Relaxed crystal structures

MgCdS2 (I-42d), relaxed in HSE06:
{"group": "I-42d", "cell": {"a": 5.765, "c": 11.548}, "sites": [["Cd", "4a", 0, 0, 0], ["Mg", "4b", 0, 0, 0.5], ["S", "8d", 0.2645, 0.25, 0.125]]}

MgCdS2 (Pmc21), relaxed in HSE06:
{"group": "Pmc2_1", "cell": {"a": 4.099, "b": 7.076, "c": 6.627}, "sites": [["Cd", "2a", 0, 0.3307, 0], ["Mg", "2b", 0.5, 0.8339, -0.0015], ["S", "2a", 0, 0.3257, 0.3854], ["S", "2b", 0.5, 0.8421, 0.3687]]}

MgZnS2 (Pmc21), relaxed in HSE06:
{"group": "Pmc2_1", "cell": {"a": 3.929, "b": 6.826, "c": 6.372}, "sites": [["Zn", "2a", 0, 0.3356, 0], ["Mg", "2b", 0.5, 0.8295, -0.0006], ["S", "2a", 0, 0.3423, 0.3696], ["S", "2b", 0.5, 0.8272, 0.3849]]}

MgZnS2 (P-4m2), relaxed in HSE06:
{"group": "P-4m2", "cell": {"a": 3.916, "c": 11.131}, "sites": [["Zn", "2g", 0, 0.5, 0.119], ["Mg", "2g", 0, 0.5, 0.631], ["S", "1a", 0, 0, 0], ["S", "2f", 0.5, 0.5, 0.2384], ["S", "1d", 0, 0, 0.5]]}

MgZnS2 (Pmn21), relaxed in HSE06:
{"group": "Pmn2_1", "cell": {"a": 3.929, "b": 6.835, "c": 6.351}, "sites": [["Zn", "2a", 0, 0.0809, 0], ["Mg", "2a", 0, 0.4134, 0.4987], ["S", "2a", 0, 0.0741, 0.3724], ["S", "2a", 0, 0.4073, 0.8831]]}

MgZnS2 (Cmmm), relaxed in HSE06:
{"group": "Cmmm", "cell": {"a": 9.4, "b": 9.646, "c": 3.95}, "sites": [["Zn", "4g", 0.1721, 0, 0], ["Mg", "4j", 0, 0.3244, 0.5], ["S", "4i", 0, 0.1809, 0], ["S", "4h", 0.3078, 0, 0.5]]}

Mg3HgS4 (P-4m2), relaxed in r2SCAN:
{"group": "P-4m2", "cell": {"a": 4.064, "c": 11.369}, "sites": [["Hg", "1a", 0, 0, 0], ["Mg", "2f", 0.5, 0.5, 0.2564], ["Mg", "1d", 0, 0, 0.5], ["S", "2g", 0, 0.5, 0.1367], ["S", "2g", 0, 0.5, 0.6218]]}

MgZnS2 (P-4m2), relaxed in HSE06:
{"group": "P-4m2", "cell": {"a": 3.918, "c": 22.202}, "sites": [["Zn", "2g", 0, 0.5, 0.0595], ["Zn", "2g", 0, 0.5, 0.8216], ["Mg", "2g", 0, 0.5, 0.3034], ["Mg", "2g", 0, 0.5, 0.5655], ["S", "1a", 0, 0, 0], ["S", "2f", 0.5, 0.5, 0.1189], ["S", "2e", 0, 0, 0.2381], ["S", "2f", 0.5, 0.5, 0.3689], ["S", "1d", 0, 0, 0.5]]}
